Relaxed structures: C2/m Gd3BiO3(001) on P-3m1 ZrSe2(0001)

2 cells of Gd3BiO3(001) on 4 of ZrSe2(0001), with [010] along [11-20]; the film is strained by −0.4% and −3.5% in the plane and +2.6% along its normal. The learned potential PET-MAD placed the film on the substrate, for up to three pairs of terminations. DFT then relaxed up to 6 Å on each side of the interface, with the rest of the substrate held and the rest of the film rigid, and the same atoms of each slab alone.

The interface (12 Bi, 36 Gd, 36 O, 32 Se and 16 Zr atoms), relaxed in r2SCAN+rVV10:
132
Lattice="3.7959 0 0 0 13.1494 0 0 0 67.2" pbc="T T F"
Se 1.899 1.095 6.552
Se 0.001 4.383 6.552
Se 1.899 7.67 6.552
Se 0.001 10.957 6.552
Zr 1.893 3.279 8.115
Zr 3.791 6.566 8.115
Zr 1.893 9.853 8.115
Zr 3.791 13.141 8.115
Se 3.794 2.193 9.672
Se 1.897 5.48 9.672
Se 3.794 8.768 9.672
Se 1.897 12.055 9.672
Se 1.898 1.096 12.691
Se 0 4.383 12.691
Se 1.898 7.671 12.691
Se 0 10.958 12.691
Zr 0 0 14.258
Zr 1.898 3.287 14.258
Zr 0 6.575 14.258
Zr 1.898 9.862 14.258
Se 0 2.192 15.826
Se 1.898 5.479 15.826
Se 0 8.766 15.826
Se 1.898 12.054 15.826
Se 1.898 1.096 18.883
Se 0 4.383 18.883
Se 1.898 7.671 18.883
Se 0 10.958 18.883
Zr 0 0 20.451
Zr 1.898 3.287 20.451
Zr 0 6.575 20.451
Zr 1.898 9.862 20.451
Se 0 2.192 22.018
Se 1.898 5.479 22.018
Se 0 8.766 22.018
Se 1.898 12.054 22.018
Se 1.868 1.122 24.976
Se 3.771 4.396 25.012
Se 1.932 7.698 24.975
Se 0.029 10.972 25.008
Zr 3.752 0.054 26.514
Zr 1.866 3.307 26.549
Zr 0.048 6.633 26.511
Zr 1.933 9.888 26.547
Se 3.762 2.238 28.186
Se 1.956 5.512 28.182
Se 0.037 8.814 28.183
Se 1.843 12.085 28.185
Gd 3.235 0.328 30.359
Gd 0.572 6.909 30.356
O 1.341 1.027 31.13
O 2.466 7.601 31.133
Bi 3.076 4.235 31.774
Bi 0.737 10.807 31.776
Gd 1.104 1.828 33.203
Gd 2.707 8.401 33.206
O 2.991 0.893 33.847
O 0.821 7.47 33.856
Gd 0.94 5.317 34.376
Gd 2.87 11.891 34.375
O 0.978 3.079 35.163
O 2.833 9.655 35.164
O 2.854 5.378 35.562
O 0.956 11.954 35.561
Gd 2.855 3.085 36.373
Gd 0.957 9.659 36.373
O 2.853 1.142 37.42
O 0.955 7.717 37.42
Gd 2.854 6.548 37.515
Gd 0.956 13.123 37.515
Bi 0.951 4.189 38.765
Bi 2.849 10.763 38.765
O 0.956 0.629 39.659
O 2.854 7.204 39.659
Gd 2.853 1.682 39.994
Gd 0.955 8.257 39.994
Gd 2.854 5.691 41.313
Gd 0.956 12.265 41.313
O 2.854 0.17 41.654
O 0.956 6.745 41.654
Bi 0.954 3.188 42.551
Bi 2.852 9.763 42.551
Gd 2.851 0.828 43.802
Gd 0.953 7.403 43.802
O 2.852 6.237 43.911
O 0.954 12.812 43.911
Gd 2.852 4.282 44.944
Gd 0.954 10.857 44.944
O 2.853 2.013 45.798
O 0.955 8.588 45.798
O 0.955 4.404 46.145
O 2.853 10.979 46.145
Gd 0.957 2.135 46.998
Gd 2.855 8.71 46.998
O 0.955 0.193 48.045
O 2.853 6.767 48.045
Gd 0.956 5.598 48.14
Gd 2.854 12.173 48.14
Bi 2.849 3.239 49.39
Bi 0.951 9.814 49.39
O 0.956 6.254 50.284
O 2.854 12.829 50.284
Gd 0.955 0.732 50.619
Gd 2.853 7.307 50.619
Gd 0.956 4.741 51.938
Gd 2.854 11.316 51.938
O 2.854 5.795 52.279
O 0.956 12.37 52.279
Bi 2.852 2.238 53.175
Bi 0.954 8.813 53.175
Gd 2.851 6.453 54.427
Gd 0.953 13.028 54.427
O 0.954 5.288 54.536
O 2.852 11.862 54.536
Gd 0.954 3.333 55.569
Gd 2.852 9.907 55.569
O 0.954 1.056 56.375
O 2.852 7.631 56.375
O 2.852 3.437 56.772
O 0.954 10.012 56.772
Gd 2.85 1.154 57.559
Gd 0.953 7.729 57.559
O 0.952 5.726 58.61
O 2.85 12.301 58.61
Gd 2.85 4.493 58.825
Gd 0.952 11.068 58.825
Bi 0.949 2.292 60.067
Bi 2.847 8.866 60.067
O 2.85 5.44 60.835
Gd 0.951 6.433 60.817
O 0.952 12.014 60.835
Gd 2.849 13.007 60.817

The strained slab of C2/m Gd3BiO3(001) alone (12 Bi, 36 Gd and 36 O atoms), relaxed in r2SCAN+rVV10:
84
Lattice="3.7959 0 0 0 13.1494 0 0 0 43.2" pbc="T T F"
O 0.956 1.002 6.611
O 2.854 7.576 6.611
Gd 0.956 6.528 6.672
Gd 2.854 13.103 6.672
Bi 2.854 4.176 7.538
Bi 0.956 10.751 7.538
Gd 0.956 1.946 8.649
Gd 2.854 8.52 8.649
O 2.854 0.674 8.858
O 0.956 7.249 8.858
Gd 0.957 5.272 9.963
Gd 2.854 11.846 9.963
O 0.957 2.986 10.753
O 2.854 9.56 10.753
O 2.854 5.427 11.173
O 0.956 12.002 11.173
Gd 2.855 3.123 12.001
Gd 0.957 9.698 12.001
O 2.853 1.181 13.048
O 0.955 7.755 13.048
Gd 0.956 0.012 13.143
Gd 2.854 6.587 13.143
Bi 0.952 4.227 14.393
Bi 2.85 10.802 14.393
O 0.956 0.667 15.287
O 2.854 7.242 15.287
Gd 2.853 1.721 15.622
Gd 0.956 8.295 15.622
Gd 2.855 5.729 16.941
Gd 0.957 12.304 16.941
O 2.854 0.209 17.282
O 0.957 6.784 17.282
Bi 0.954 3.227 18.179
Bi 2.852 9.801 18.179
Gd 2.852 0.866 19.43
Gd 0.954 7.441 19.43
O 2.852 6.276 19.539
O 0.955 12.851 19.539
Gd 2.852 4.321 20.572
Gd 0.954 10.895 20.572
O 2.853 2.052 21.426
O 0.955 8.627 21.426
O 0.955 4.443 21.773
O 2.853 11.018 21.773
Gd 0.957 2.174 22.626
Gd 2.855 8.748 22.626
O 0.955 0.231 23.673
O 2.853 6.806 23.673
Gd 0.956 5.637 23.768
Gd 2.854 12.211 23.768
Bi 2.85 3.277 25.017
Bi 0.952 9.852 25.017
O 0.956 6.292 25.912
O 2.854 12.867 25.912
Gd 0.956 0.771 26.247
Gd 2.853 7.346 26.247
Gd 0.957 4.779 27.566
Gd 2.855 11.354 27.566
O 2.854 5.834 27.907
O 0.957 12.409 27.907
Bi 2.852 2.277 28.803
Bi 0.954 8.851 28.803
Gd 2.852 6.492 30.055
Gd 0.954 13.066 30.055
O 0.955 5.326 30.164
O 2.852 11.901 30.164
Gd 0.954 3.371 31.197
Gd 2.852 9.946 31.197
O 0.954 1.095 32.003
O 2.852 7.669 32.003
O 2.852 3.476 32.4
O 0.954 10.05 32.4
Gd 2.851 1.192 33.187
Gd 0.953 7.767 33.187
O 0.953 5.765 34.238
O 2.85 12.34 34.238
Gd 2.85 4.531 34.453
Gd 0.953 11.106 34.453
Bi 0.95 2.33 35.695
Bi 2.848 8.905 35.695
Gd 0.952 6.471 36.445
Gd 2.85 13.046 36.445
O 2.85 5.478 36.462
O 0.952 12.053 36.462
